Relaxed point defects in Bi3SbTe6 (P21/m)

Each is one defect in a periodic cell, named by the atoms that it adds and removes. Nearby atoms may have rearranged, and its site needn't be the most stable one. Unless it was free, the lattice is the bulk crystal's, which may come from another functional.

One Te vacancy (Bi18Sb6Te35, charge -4), relaxed in r2SCAN+rVV10:
59
Lattice="13.0187 0 -0.0185 0 13.0211 0 -4.3224 0 12.6018" pbc="T T T"
Sb 10.786 5.4 0.296
Sb 10.663 9.931 0.298
Te 4.707 5.424 0.792
Te 4.663 9.695 0.781
Te 4.735 1.061 0.941
Te 12.28 7.656 1.387
Te 12.324 3.388 1.58
Te 12.261 11.886 1.558
Bi 6.927 7.58 1.65
Bi 7.178 3.076 1.862
Bi 7.173 12.121 1.892
Sb 9.318 1.087 2.156
Te 8.997 5.445 2.568
Te 8.969 9.715 2.603
Te 1.888 1.129 3.284
Te 2.155 5.516 3.347
Te 2.14 9.789 3.349
Bi -0.711 5.457 4.032
Bi -0.721 9.877 4.049
Bi -1.069 1.155 4.18
Te 5.645 3.247 4.801
Te 5.669 7.608 4.769
Te 5.636 11.959 4.815
Bi 2.605 3.251 5.477
Bi 2.595 12.021 5.493
Bi 2.629 7.639 5.565
Te -0.456 3.357 6.179
Te -0.412 7.655 6.171
Te -0.46 11.95 6.195
Te 9.11 1.049 6.266
Te 9.156 5.379 6.309
Te 9.16 9.763 6.314
Bi 6.042 1.097 7.024
Bi 6.095 5.429 7.001
Bi 6.097 9.777 7.01
Te 3.036 1.131 7.746
Te 3.08 5.416 7.727
Te 3.087 9.857 7.742
Bi 9.568 7.552 8.34
Bi 9.479 3.19 8.378
Bi 9.489 11.89 8.412
Te 6.66 3.267 9.22
Te 6.72 7.581 9.216
Te 6.655 11.928 9.225
Te -0.261 7.549 9.763
Te -0.252 3.19 9.905
Te -0.246 11.939 9.884
Bi 1.857 5.353 10.747
Bi 1.837 9.774 10.75
Bi 1.795 1.074 10.884
Te -3.492 9.765 11.02
Te -3.574 1.048 11.149
Te -3.477 5.333 11.055
Te 3.909 3.242 11.625
Te 3.943 7.572 11.574
Te 3.911 11.878 11.653
Sb -1.851 11.834 12.229
Sb -1.873 3.158 12.255
Sb -1.576 7.49 12.263

One Te vacancy (Bi18Sb6Te35, charge -1, atomic moments summing to 0.6 μB), relaxed in r2SCAN+rVV10:
59
Lattice="13.0187 0 -0.0185 0 13.0211 0 -4.3224 0 12.6018" pbc="T T T"
Sb 10.575 9.814 0.337
Sb 10.509 5.445 0.359
Sb 10.33 0.977 0.508
Te 4.678 1.06 0.869
Te 4.757 5.439 0.947
Te 4.618 9.783 0.901
Te 12.175 7.604 1.503
Te 12.196 11.941 1.498
Te 12.026 3.245 1.606
Bi 6.878 3.143 1.772
Bi 6.861 7.674 1.783
Bi 7.745 12.771 1.836
Te 8.882 9.945 2.609
Te 8.835 5.435 2.656
Te 1.953 1.087 3.338
Te 1.986 5.429 3.339
Te 1.98 9.75 3.344
Bi -0.832 5.409 4.236
Bi -0.851 1.09 4.308
Bi -0.849 9.76 4.254
Te 5.663 11.909 4.743
Te 5.631 3.246 4.791
Te 5.623 7.574 4.802
Bi 2.642 3.243 5.516
Bi 2.618 7.593 5.542
Bi 2.691 11.912 5.511
Te 9.092 1.052 6.123
Te -0.416 3.257 6.299
Te 9.102 5.392 6.301
Te -0.433 7.582 6.291
Te 9.124 9.655 6.269
Te -0.401 11.915 6.285
Bi 6.055 1.026 6.973
Bi 6.056 9.78 6.997
Bi 6.036 5.399 7.055
Te 3.058 1.068 7.746
Te 3.033 5.406 7.766
Te 3.061 9.769 7.767
Bi 9.57 11.888 8.174
Bi 9.479 3.202 8.312
Bi 9.482 7.492 8.392
Te 6.675 3.209 9.196
Te 6.66 7.573 9.224
Te 6.779 11.922 9.172
Te -0.207 11.939 9.902
Te -0.218 3.288 9.969
Te -0.171 7.608 9.962
Bi 1.772 1.111 10.802
Bi 1.855 5.424 10.872
Bi 1.76 9.769 10.903
Te -3.516 1.06 11.08
Te -3.49 5.371 11.052
Te -3.47 9.72 11.06
Te 3.988 3.224 11.696
Te 3.977 7.618 11.7
Te 4.045 12.008 11.662
Sb -1.876 11.874 12.206
Sb -1.857 3.118 12.291
Sb -1.727 7.59 12.353

One Te vacancy (Bi18Sb6Te35, charge -3, atomic moments summing to 0.5 μB), relaxed in r2SCAN+rVV10:
59
Lattice="13.0187 0 -0.0185 0 13.0211 0 -4.3224 0 12.6018" pbc="T T T"
Sb 10.733 5.406 0.314
Sb 10.632 9.92 0.316
Te 4.662 5.451 0.817
Te 4.655 9.687 0.81
Te 4.738 1.085 0.911
Te 12.267 7.655 1.378
Te 12.316 3.383 1.538
Te 12.26 11.877 1.554
Bi 6.917 7.579 1.669
Bi 7.049 3.138 1.818
Bi 7.015 12.028 1.819
Sb 9.007 1.056 2.622
Te 8.987 5.433 2.586
Te 8.944 9.728 2.612
Te 2.02 1.124 3.291
Te 2.168 5.519 3.391
Te 2.149 9.762 3.388
Bi -0.701 5.441 4.032
Bi -0.851 1.157 4.073
Bi -0.718 9.866 4.05
Te 5.637 3.266 4.802
Te 5.659 7.594 4.78
Te 5.63 11.923 4.809
Bi 2.631 3.273 5.534
Bi 2.623 11.981 5.535
Bi 2.629 7.633 5.605
Te -0.461 11.999 6.147
Te 9.091 1.049 6.16
Te -0.451 3.304 6.152
Te -0.416 7.634 6.191
Te 9.147 5.392 6.261
Te 9.155 9.749 6.279
Bi 6.057 1.086 7.008
Bi 6.098 5.435 7.017
Bi 6.102 9.755 7.015
Te 3.054 1.117 7.766
Te 3.097 5.401 7.777
Te 3.106 9.859 7.787
Bi 9.502 3.2 8.284
Bi 9.6 7.546 8.29
Bi 9.507 11.892 8.333
Te 6.703 3.239 9.192
Te 6.764 7.581 9.222
Te 6.692 11.933 9.194
Te -0.194 7.563 9.801
Te -0.227 3.22 9.876
Te -0.225 11.938 9.867
Bi 1.795 1.089 10.845
Bi 1.861 5.35 10.806
Bi 1.843 9.798 10.797
Te -3.47 5.351 10.992
Te -3.492 9.784 10.972
Te -3.57 1.049 11.106
Te 3.958 7.581 11.596
Te 3.965 3.203 11.672
Te 3.968 11.951 11.68
Sb -1.899 3.19 12.2
Sb -1.628 7.512 12.237
Sb -1.891 11.864 12.184

One interstitial Bi atom (Bi19Sb6Te36, charge +1), relaxed in r2SCAN+rVV10:
61
Lattice="13.0187 0 -0.0185 0 13.0211 0 -4.3224 0 12.6018" pbc="T T T"
Sb 10.626 5.405 0.344
Sb 10.636 1.113 0.398
Sb 11.216 9.799 0.43
Te 4.625 5.338 0.94
Te 4.662 1.001 0.98
Te 4.631 9.687 0.987
Te 12.172 3.265 1.594
Te 12.314 7.371 1.603
Bi 6.891 3.183 1.704
Bi 6.889 7.544 1.795
Bi 6.94 11.814 1.793
Te -0.613 12.348 1.838
Te 8.981 9.642 2.466
Te 8.895 5.341 2.623
Te 8.893 1.022 2.663
Te 1.924 5.472 3.449
Te 1.894 9.874 3.359
Te 2.034 1.255 3.522
Bi -0.896 9.948 4.321
Bi -0.8 1.221 4.369
Bi -0.896 5.517 4.427
Te 5.562 3.297 4.775
Te 5.56 7.645 4.785
Te 5.594 11.981 4.814
Bi 2.568 7.695 5.558
Bi 2.585 12.026 5.609
Bi 2.572 3.37 5.688
Te 9.091 9.84 6.245
Te 9.102 1.134 6.311
Te 9.092 5.472 6.259
Te -0.456 7.76 6.358
Te -0.421 12.024 6.392
Te -0.418 3.425 6.49
Bi 6.03 9.867 6.839
Bi 5.984 1.234 6.982
Bi 5.977 5.435 6.973
Te 3.029 1.143 7.837
Te 3.024 9.845 7.786
Te 3.071 5.607 7.86
Bi 9.636 7.658 8.212
Bi 9.458 3.33 8.335
Bi 9.549 11.997 8.314
Te 6.608 3.289 9.195
Te 6.715 12.087 9.184
Te 6.92 7.245 9.356
Te -0.451 3.111 9.981
Te -0.382 7.506 10.007
Te -0.378 11.844 10.035
Bi 5.351 9.579 10.409
Bi 1.607 5.25 10.787
Bi 1.638 1.043 10.867
Bi 1.565 9.68 10.89
Te -3.608 0.994 11.14
Te -3.551 5.274 11.13
Te -3.542 9.686 11.184
Te 3.861 3.176 11.609
Te 3.778 7.302 11.662
Te 3.804 11.98 11.671
Sb -1.971 3.1 12.39
Sb -1.947 7.384 12.398
Sb -1.984 11.875 12.419

One interstitial Bi atom (Bi19Sb6Te36, charge +3), relaxed in r2SCAN+rVV10:
61
Lattice="13.0187 0 -0.0185 0 13.0211 0 -4.3224 0 12.6018" pbc="T T T"
Sb 10.654 1.207 0.247
Sb 10.646 5.561 0.239
Sb 10.642 9.853 0.236
Te 4.765 1.295 0.932
Te 4.701 5.447 0.934
Te 4.773 9.674 0.951
Te 12.224 3.362 1.471
Te 12.243 7.656 1.464
Te 12.216 11.989 1.484
Bi 6.965 7.57 1.726
Bi 7.124 11.981 1.702
Bi 7.015 3.361 1.761
Te 9 1.151 2.589
Te 9.043 5.488 2.592
Te 8.98 9.774 2.573
Bi 3.464 12.019 2.592
Te 1.789 1.414 3.207
Te 2.05 5.409 3.42
Te 1.876 9.594 3.44
Bi -0.958 1.113 4.339
Bi -0.809 5.434 4.261
Bi -0.951 9.787 4.346
Te 5.647 3.219 4.823
Te 5.654 7.555 4.83
Te 5.562 11.929 4.798
Bi 2.685 3.293 5.606
Bi 2.698 7.455 5.62
Bi 2.572 11.839 6.068
Te 9.099 1.016 6.23
Te 9.107 5.358 6.183
Te 9.097 9.711 6.23
Te -0.428 3.274 6.313
Te -0.436 7.588 6.309
Te -0.484 11.961 6.362
Bi 6.102 5.383 6.989
Bi 6.104 1.116 7.108
Bi 6.108 9.665 7.107
Te 3.095 5.366 7.82
Te 3.113 1.109 7.895
Te 3.105 9.628 7.916
Bi 9.604 3.216 8.202
Bi 9.612 7.486 8.2
Bi 9.543 11.856 8.266
Te 6.783 3.221 9.22
Te 6.777 7.56 9.2
Te 6.744 11.894 9.226
Te -0.214 7.649 9.942
Te -0.239 3.256 9.95
Te -0.239 11.962 9.98
Bi 1.792 1.115 10.846
Bi 1.756 5.437 10.87
Bi 1.789 9.813 10.872
Te -3.609 1.07 11.012
Te -3.513 5.408 10.995
Te -3.593 9.693 11.009
Te 3.981 3.276 11.63
Te 3.976 7.608 11.641
Te 4.052 11.97 11.62
Sb -2.121 11.871 12.117
Sb -1.941 3.196 12.244
Sb -1.88 7.505 12.245

One interstitial Bi atom (Bi19Sb6Te36, charge +5), relaxed in r2SCAN+rVV10:
61
Lattice="13.0187 0 -0.0185 0 13.0211 0 -4.3224 0 12.6018" pbc="T T T"
Sb 10.655 5.399 0.013
Sb 10.591 1.287 0.162
Sb 10.105 9.791 0.249
Te 4.598 5.413 0.812
Bi 0.964 9.977 0.936
Te 4.703 1.251 1.02
Te 4.751 9.793 0.998
Te 12.256 3.334 1.403
Te 11.978 7.744 1.551
Bi 6.798 7.591 1.71
Te 11.84 11.891 1.673
Bi 7.194 3.37 1.754
Bi 6.827 11.965 1.832
Te 9.107 5.556 2.433
Te 9.015 1.168 2.568
Te 8.714 9.727 2.704
Te 2.002 1.014 3.414
Te 2.064 5.457 3.36
Te 2.054 9.823 3.677
Bi -0.801 1.061 4.341
Bi -0.763 5.361 4.259
Bi -0.856 9.786 4.529
Te 5.682 3.172 4.755
Te 5.691 7.607 4.821
Te 5.621 11.913 4.964
Bi 2.667 3.264 5.476
Bi 2.773 7.444 5.678
Bi 2.646 12.064 5.815
Te 9.155 5.21 5.988
Te 9.071 0.97 6.207
Te 9.108 9.75 6.217
Te -0.347 3.249 6.314
Te -0.353 7.492 6.357
Te -0.433 11.993 6.47
Bi 6.155 5.26 6.784
Bi 6.1 1.062 7.15
Bi 6.048 9.799 7.131
Te 3.219 5.338 7.795
Te 3.088 1.221 7.894
Bi 9.809 7.396 7.896
Te 3.077 9.74 7.87
Bi 9.627 3.174 8.134
Bi 9.507 11.89 8.289
Te 6.864 3.305 9.212
Te 6.694 11.951 9.276
Te 7.131 7.678 9.478
Te -0.185 7.638 9.892
Te -0.269 3.268 9.956
Te -0.231 11.97 10.011
Te 9.15 9.306 10.513
Bi 1.711 5.424 10.749
Bi 1.758 1.141 10.766
Te -3.514 5.324 10.936
Bi 1.843 9.8 10.881
Te -3.461 1.038 11.132
Te 4.144 3.301 11.61
Te 3.981 7.609 11.613
Te 3.917 12 11.743
Sb -1.791 7.244 12.18
Sb -2.003 3.278 12.291
Sb -1.507 12.439 12.481

One interstitial Bi atom (Bi19Sb6Te36, charge -1), relaxed in r2SCAN+rVV10:
61
Lattice="13.0187 0 -0.0185 0 13.0211 0 -4.3224 0 12.6018" pbc="T T T"
Bi 10.478 10.816 0.114
Sb 10.526 2.032 0.177
Sb 10.747 4.894 0.479
Te 4.456 1.149 0.891
Te 4.696 5.577 0.988
Te 4.773 9.883 1.012
Bi 6.813 3.339 1.72
Bi 6.959 7.742 1.725
Bi 6.85 12.126 1.691
Te -0.424 11.969 1.788
Te -0.361 3.273 1.878
Te -0.13 7.576 1.953
Te 8.989 1.32 2.5
Te 8.956 10.005 2.503
Te 8.906 5.36 2.606
Te 1.962 1.091 3.541
Te 2.102 5.421 3.648
Te 2.263 9.815 3.636
Bi -0.643 9.805 4.02
Bi -0.901 0.998 4.306
Bi -0.77 5.427 4.423
Te 5.537 3.164 4.81
Te 5.561 7.581 4.791
Te 5.539 12.073 4.826
Bi 2.563 3.221 5.735
Bi 2.584 7.596 5.802
Bi 2.568 11.96 5.775
Te 8.978 1.059 6.19
Te 9.083 9.699 6.206
Te 9.094 5.389 6.278
Te -0.461 7.657 6.339
Te -0.502 11.897 6.349
Te -0.49 3.178 6.388
Bi 6.01 5.364 6.918
Bi 6.037 9.81 6.896
Bi 5.979 1.085 7.141
Te 3.096 5.391 7.945
Te 3.103 9.821 7.94
Te 3.045 1.111 7.989
Bi 9.501 11.911 8.172
Bi 9.502 3.169 8.273
Bi 9.403 7.56 8.314
Te 6.517 7.597 8.998
Te 6.713 11.886 9.242
Te 6.707 3.317 9.266
Te -0.506 3.55 9.916
Te -0.341 7.729 9.93
Te -0.53 11.891 9.929
Bi 1.408 1.237 10.695
Bi 1.669 5.624 10.819
Bi 1.693 9.892 10.831
Te -3.484 9.655 11.074
Te -3.597 1.138 11.154
Te -3.637 5.573 11.187
Te 3.562 3.226 11.504
Te 3.606 12.271 11.507
Te 3.836 7.711 11.606
Sb 7.305 8.108 12.085
Sb -1.996 3.305 12.302
Sb -1.821 7.546 12.379
Sb -1.902 12.1 12.415

One interstitial Bi atom (Bi19Sb6Te36, charge -3), relaxed in r2SCAN+rVV10:
61
Lattice="13.0187 0 -0.0185 0 13.0211 0 -4.3224 0 12.6018" pbc="T T T"
Sb 10.544 5.655 0.123
Sb 10.518 9.882 0.236
Te 4.536 5.461 0.823
Te 4.716 1.153 0.854
Sb 11.076 1.495 0.864
Te 4.54 9.84 0.916
Te 12.466 3.856 1.331
Te 12.089 7.692 1.335
Bi 6.696 7.59 1.579
Bi 6.826 3.379 1.749
Te -0.471 11.327 1.698
Bi 6.892 11.955 1.867
Te 8.838 5.66 2.47
Te 8.798 9.601 2.514
Te 9.319 2.237 3.002
Te 2.245 0.853 3.331
Te 1.997 5.411 3.464
Te 2.049 9.499 3.56
Bi -0.799 0.614 3.695
Bi 9.149 12.446 3.968
Bi -0.853 5.264 4.309
Bi -0.806 9.578 4.392
Te 5.639 3.167 4.848
Te 5.613 7.506 4.792
Te 5.564 11.807 4.874
Bi 2.537 3.037 5.485
Bi 2.591 11.781 5.616
Bi 2.635 7.426 5.74
Te -0.51 2.893 5.992
Te 9.095 9.793 6.259
Te -0.471 11.781 6.289
Te 9.134 5.328 6.351
Te 9.081 1.148 6.537
Te -0.398 7.334 6.462
Bi 6.071 5.336 7.026
Bi 5.998 1.014 7.08
Bi 6.064 9.672 7.075
Te 2.943 0.975 7.752
Te 3.089 5.142 7.851
Te 3.085 9.674 7.914
Bi 9.615 7.552 8.348
Bi 9.472 11.882 8.409
Bi 9.42 3.359 8.612
Te 6.762 7.515 9.249
Te 6.552 3.206 9.26
Te 6.634 11.842 9.258
Te -0.291 3.274 9.78
Te -0.304 12.057 9.884
Te -0.275 7.727 9.954
Bi 1.745 5.416 10.724
Bi 1.78 1.144 10.817
Bi 1.758 9.927 10.843
Te -3.441 5.52 10.96
Te -3.524 9.788 11.023
Te -3.614 1.083 11.193
Te 3.835 7.685 11.533
Te 3.858 3.303 11.693
Te 3.915 12.071 11.752
Sb -1.822 3.287 12.203
Sb -1.893 11.926 12.253
Sb -1.787 7.735 12.353

One interstitial Bi atom (Bi19Sb6Te36, charge +2, atomic moments summing to 0.6 μB), relaxed in r2SCAN+rVV10:
61
Lattice="13.0187 0 -0.0185 0 13.0211 0 -4.3224 0 12.6018" pbc="T T T"
Sb 10.618 1.136 0.395
Sb 10.655 5.451 0.384
Sb 11.057 9.812 0.45
Te 4.689 1.023 0.983
Te 4.668 5.349 0.964
Te 4.637 9.689 0.997
Te 12.191 3.258 1.636
Bi 6.918 3.191 1.724
Te 12.336 7.478 1.658
Te 12.348 12.151 1.718
Bi 6.899 7.536 1.775
Bi 6.931 11.827 1.767
Te 8.971 9.67 2.531
Te 8.899 1.004 2.674
Te 8.908 5.365 2.653
Te 1.895 5.474 3.419
Te 1.885 9.844 3.377
Te 1.926 1.177 3.461
Bi -0.902 1.214 4.416
Bi -0.918 5.519 4.44
Bi -0.904 9.897 4.38
Te 5.564 7.632 4.747
Te 5.565 12.055 4.738
Te 5.565 3.342 4.782
Bi 2.578 7.658 5.533
Bi 2.56 3.338 5.636
Bi 2.56 12.026 5.57
Te 9.127 9.823 6.249
Te 9.1 1.139 6.317
Te 9.091 5.472 6.294
Te -0.423 7.723 6.406
Te -0.425 12.02 6.414
Te -0.435 3.364 6.456
Bi 6.055 9.912 6.69
Bi 5.963 1.261 6.972
Bi 5.97 5.446 6.999
Te 3.013 1.142 7.8
Te 3.025 5.529 7.808
Te 3.083 9.814 7.798
Bi 9.633 7.653 8.25
Bi 9.572 11.992 8.308
Bi 9.457 3.322 8.358
Te 6.597 3.295 9.192
Te 6.729 12.106 9.151
Te 6.913 7.255 9.41
Te -0.423 3.132 9.996
Te -0.358 7.501 10.032
Te -0.347 11.86 10.05
Bi 5.302 9.634 10.246
Bi 1.637 5.262 10.82
Bi 1.67 1.058 10.878
Bi 1.564 9.682 10.905
Te -3.585 0.992 11.16
Te -3.551 5.288 11.166
Te -3.547 9.693 11.203
Te 3.916 3.182 11.643
Te 3.853 7.317 11.658
Te 3.846 12.003 11.662
Sb -1.958 3.098 12.39
Sb -1.948 7.416 12.413
Sb -1.963 11.853 12.421

One interstitial Bi atom (Bi19Sb6Te36, charge +4, atomic moments summing to 0.6 μB), relaxed in r2SCAN+rVV10:
61
Lattice="13.0187 0 -0.0185 0 13.0211 0 -4.3224 0 12.6018" pbc="T T T"
Sb 10.657 5.487 0.065
Sb 10.514 1.363 0.156
Sb 10.154 9.821 0.252
Te 4.608 5.463 0.829
Bi 1.006 10.119 0.932
Te 4.687 1.275 1.01
Te 4.753 9.837 0.979
Te 12.241 3.368 1.388
Te 12.032 7.782 1.566
Bi 6.801 7.632 1.713
Te 11.826 11.946 1.658
Bi 7.129 3.443 1.789
Bi 6.836 12.003 1.832
Te 9.092 5.594 2.474
Te 8.994 1.225 2.582
Te 8.732 9.771 2.693
Te 1.998 0.975 3.412
Te 2.069 5.426 3.372
Te 2.102 9.771 3.706
Bi -0.758 5.338 4.267
Bi -0.799 1.034 4.352
Bi -0.816 9.738 4.514
Te 5.709 3.12 4.79
Te 5.689 7.516 4.836
Te 5.633 11.868 4.915
Bi 2.71 3.218 5.469
Bi 2.751 7.402 5.706
Bi 2.68 12.009 5.805
Te 9.116 5.181 6.031
Te 9.111 0.892 6.213
Te 9.132 9.724 6.22
Te -0.336 3.224 6.316
Te -0.372 7.462 6.361
Te -0.402 11.955 6.456
Bi 6.136 5.263 6.94
Bi 6.138 0.984 7.122
Bi 6.077 9.705 7.09
Te 3.169 5.281 7.807
Te 3.129 1.179 7.9
Te 3.108 9.705 7.873
Bi 9.66 7.373 7.98
Bi 9.648 3.106 8.121
Bi 9.539 11.81 8.333
Te 6.883 3.182 9.225
Te 6.89 7.441 9.19
Te 6.731 11.848 9.284
Te -0.208 7.699 9.872
Te -0.247 3.322 9.954
Te -0.173 12.042 9.96
Te 9.189 9.347 10.62
Bi 1.809 1.205 10.78
Bi 1.682 5.502 10.779
Te -3.557 5.335 10.895
Bi 1.848 9.841 10.872
Te -3.445 1.091 11.112
Te 4.118 3.374 11.638
Te 3.989 7.644 11.616
Te 3.936 12.029 11.728
Sb -1.924 7.363 12.086
Sb -1.977 3.342 12.282
Sb -1.487 12.489 12.407

One interstitial Bi atom (Bi19Sb6Te36, charge -2, atomic moments summing to 0.7 μB), relaxed in r2SCAN+rVV10:
61
Lattice="13.0187 0 -0.0185 0 13.0211 0 -4.3224 0 12.6018" pbc="T T T"
Sb 10.523 5.663 0.126
Sb 10.508 9.882 0.235
Sb 11.164 1.483 0.818
Te 4.563 5.455 0.837
Te 4.703 1.158 0.86
Te 4.511 9.802 0.892
Te 12.466 3.884 1.325
Te 12.084 7.691 1.335
Bi 6.694 7.584 1.583
Te -0.544 11.37 1.727
Bi 6.836 3.364 1.759
Bi 6.822 11.928 1.862
Te 8.838 5.642 2.478
Te 8.8 9.6 2.518
Te 9.387 2.213 2.956
Te 2.214 0.867 3.323
Te 2.005 5.401 3.466
Te 2.054 9.517 3.553
Bi -0.733 0.713 3.738
Bi 9.078 12.44 3.954
Bi -0.848 5.266 4.311
Bi -0.799 9.576 4.379
Te 5.611 7.507 4.792
Te 5.647 3.154 4.858
Te 5.566 11.827 4.896
Bi 2.559 3.059 5.507
Bi 2.635 7.424 5.72
Bi 2.573 11.769 5.65
Te -0.489 2.918 6.035
Te 9.123 5.313 6.318
Te 9.105 9.776 6.256
Te -0.47 11.791 6.278
Te 9.09 1.12 6.529
Te -0.4 7.329 6.455
Bi 6.058 5.337 7.021
Bi 6.005 1.012 7.11
Bi 6.068 9.667 7.081
Te 2.964 0.975 7.771
Te 3.082 5.156 7.845
Te 3.09 9.67 7.908
Bi 9.613 7.516 8.305
Bi 9.476 11.848 8.409
Bi 9.406 3.368 8.594
Te 6.773 7.513 9.242
Te 6.556 3.218 9.267
Te 6.641 11.826 9.271
Te -0.282 3.293 9.787
Te -0.261 7.727 9.932
Te -0.316 12.06 9.894
Bi 1.754 5.42 10.734
Bi 1.775 1.15 10.815
Bi 1.755 9.929 10.834
Te -3.464 5.501 10.951
Te -3.531 9.788 11.043
Te -3.606 1.095 11.188
Te 3.838 7.701 11.54
Te 3.852 3.303 11.695
Te 3.908 12.087 11.79
Sb -1.832 3.276 12.192
Sb -1.774 7.723 12.322
Sb -1.908 11.918 12.253

One interstitial Sb atom (Bi18Sb7Te36, charge +1), relaxed in r2SCAN+rVV10:
61
Lattice="13.0187 0 -0.0185 0 13.0211 0 -4.3224 0 12.6018" pbc="T T T"
Sb 10.631 1.256 0.225
Sb 10.645 5.545 0.248
Sb 10.64 9.788 0.212
Te 4.872 1.307 0.963
Te 4.807 5.45 1.017
Te 4.845 9.686 0.971
Te 12.213 11.987 1.449
Te 12.243 3.349 1.513
Te 12.267 7.65 1.502
Bi 7.09 11.977 1.745
Bi 7.055 3.362 1.831
Bi 7.029 7.584 1.768
Sb 3.348 12.071 2.195
Te 9.053 1.114 2.611
Te 9.043 9.807 2.596
Te 9.109 5.501 2.65
Te 1.86 1.37 3.287
Te 2.068 5.419 3.422
Te 1.93 9.683 3.432
Bi -0.908 1.091 4.349
Bi -0.776 5.417 4.286
Bi -0.902 9.78 4.341
Te 5.626 3.126 4.78
Te 5.642 7.585 4.796
Te 5.64 11.895 4.843
Bi 2.688 7.509 5.63
Bi 2.705 3.292 5.654
Bi 2.643 11.902 5.767
Te 9.104 5.316 6.155
Te 9.094 9.728 6.239
Te 9.13 0.973 6.253
Te -0.412 3.246 6.342
Te -0.43 7.594 6.318
Te -0.419 11.94 6.375
Bi 6.108 5.369 6.952
Bi 6.079 9.732 7.034
Bi 6.115 1.021 7.062
Te 3.118 1.076 7.84
Te 3.106 5.436 7.837
Te 3.066 9.766 7.805
Bi 9.559 3.206 8.207
Bi 9.485 7.512 8.257
Bi 9.573 11.828 8.291
Te 6.66 7.477 9.129
Te 6.747 3.243 9.184
Te 6.784 11.868 9.27
Te -0.216 3.284 9.998
Te -0.22 7.613 9.985
Te -0.3 12.003 10.163
Bi 1.792 1.092 10.835
Bi 1.727 9.844 10.85
Bi 1.778 5.443 10.926
Te -3.705 9.371 10.859
Te -3.659 1.277 10.984
Te -3.511 5.391 11.038
Te 4.036 11.965 11.648
Te 4.036 3.291 11.67
Te 4.028 7.623 11.663
Sb -2.511 11.88 12.228
Sb -1.973 3.23 12.267
Sb -1.958 7.526 12.252

One interstitial Sb atom (Bi18Sb7Te36, charge +3), relaxed in r2SCAN+rVV10:
61
Lattice="13.0187 0 -0.0185 0 13.0211 0 -4.3224 0 12.6018" pbc="T T T"
Sb 10.378 1.406 0.211
Sb 10.314 9.569 0.234
Sb 10.588 5.5 0.341
Te 4.719 1.073 0.876
Te 4.602 5.431 0.939
Te 4.739 9.769 0.894
Te 12.196 3.305 1.468
Te 12.194 7.631 1.488
Sb 1.324 12.02 1.738
Bi 6.853 3.312 1.777
Bi 6.849 7.52 1.783
Bi 6.85 11.926 1.763
Te 11.578 11.995 1.863
Te 8.842 1.168 2.604
Te 8.823 9.665 2.646
Te 8.926 5.417 2.669
Te 1.877 9.746 3.348
Te 1.9 1.232 3.394
Te 2.035 5.443 3.421
Bi -1 1.275 4.326
Bi -0.781 5.488 4.288
Bi -0.985 9.701 4.345
Te 5.651 3.262 4.812
Te 5.694 7.574 4.82
Te 5.624 11.903 4.812
Bi 2.704 3.386 5.728
Bi 2.742 7.494 5.685
Bi 2.656 11.959 5.664
Te 9.142 1.08 6.224
Te -0.488 11.994 6.178
Te 9.192 5.382 6.318
Te 9.145 9.706 6.259
Te -0.39 3.341 6.363
Te -0.36 7.596 6.358
Bi 6.12 1.06 7.014
Bi 6.211 5.409 7.023
Bi 6.113 9.766 7.063
Te 3.138 1.101 7.779
Te 3.154 5.468 7.846
Te 3.111 9.781 7.77
Bi 9.578 11.902 8.217
Bi 9.543 3.192 8.331
Bi 9.561 7.568 8.345
Te 6.723 3.208 9.224
Te 6.739 7.581 9.241
Te 6.777 11.926 9.207
Te 0.228 11.913 9.48
Te -0.229 3.207 9.98
Te -0.234 7.627 9.985
Bi 1.905 1.085 10.846
Bi 1.572 5.42 10.882
Bi 1.912 9.758 10.856
Te -3.52 5.367 11.066
Te -3.405 9.811 11.056
Te -3.409 0.947 11.158
Te 4.028 3.333 11.682
Te 4.061 7.548 11.696
Te 4.021 11.925 11.696
Sb -1.404 11.847 11.78
Sb -1.897 3.16 12.308
Sb -1.962 7.525 12.27

One interstitial Sb atom (Bi18Sb7Te36, charge +5), relaxed in r2SCAN+rVV10:
61
Lattice="13.0187 0 -0.0185 0 13.0211 0 -4.3224 0 12.6018" pbc="T T T"
Sb 10.664 9.832 0.327
Sb 10.65 5.491 0.396
Sb 10.187 1.125 0.8
Te 4.679 1.111 0.92
Te 4.675 5.463 0.941
Te 4.683 9.723 0.969
Te 12.141 3.196 1.538
Te 12.147 12.072 1.498
Te 12.246 7.645 1.585
Bi 7.141 7.618 1.749
Bi 6.789 3.258 1.772
Bi 6.797 11.949 1.794
Te 8.946 9.833 2.634
Te 8.918 5.408 2.672
Te 8.561 1.107 3.108
Te 1.849 1.064 3.402
Te 1.87 5.424 3.352
Te 1.832 9.811 3.364
Bi -0.939 5.419 4.338
Bi -0.951 1.068 4.434
Bi -0.973 9.774 4.383
Te 5.534 3.272 4.804
Te 5.534 7.642 4.79
Te 5.514 11.953 4.83
Bi 2.539 3.237 5.517
Bi 2.438 7.593 5.542
Bi 2.529 11.928 5.57
Te 9.03 5.44 6.267
Te 9.024 9.656 6.256
Te 9.148 1.036 6.382
Te -0.474 3.267 6.383
Te -0.506 7.583 6.353
Te -0.473 11.926 6.439
Bi 5.988 1.102 6.916
Bi 5.908 5.556 6.906
Bi 5.922 9.665 6.942
Te 3.032 1.087 7.759
Te 2.95 5.449 7.759
Te 2.972 9.731 7.798
Bi 9.678 3.329 8.239
Bi 9.641 11.741 8.248
Bi 9.445 7.535 8.354
Te 6.613 7.592 9.191
Te 6.799 3.318 9.264
Te 6.756 11.881 9.269
Te -0.082 3.38 9.952
Te -0.197 7.604 9.98
Te -0.174 11.856 10.039
Te -2.799 1.002 10.748
Sb 7.427 1.081 10.848
Bi 1.861 1.099 10.86
Bi 1.889 5.499 10.853
Bi 1.838 9.69 10.855
Te -3.495 5.408 11.121
Te -3.494 9.721 11.152
Te 4.001 3.229 11.722
Te 4.131 7.598 11.679
Te 4.009 11.999 11.776
Sb -1.91 7.533 12.283
Sb -1.582 3.46 12.353
Sb -1.684 11.616 12.449
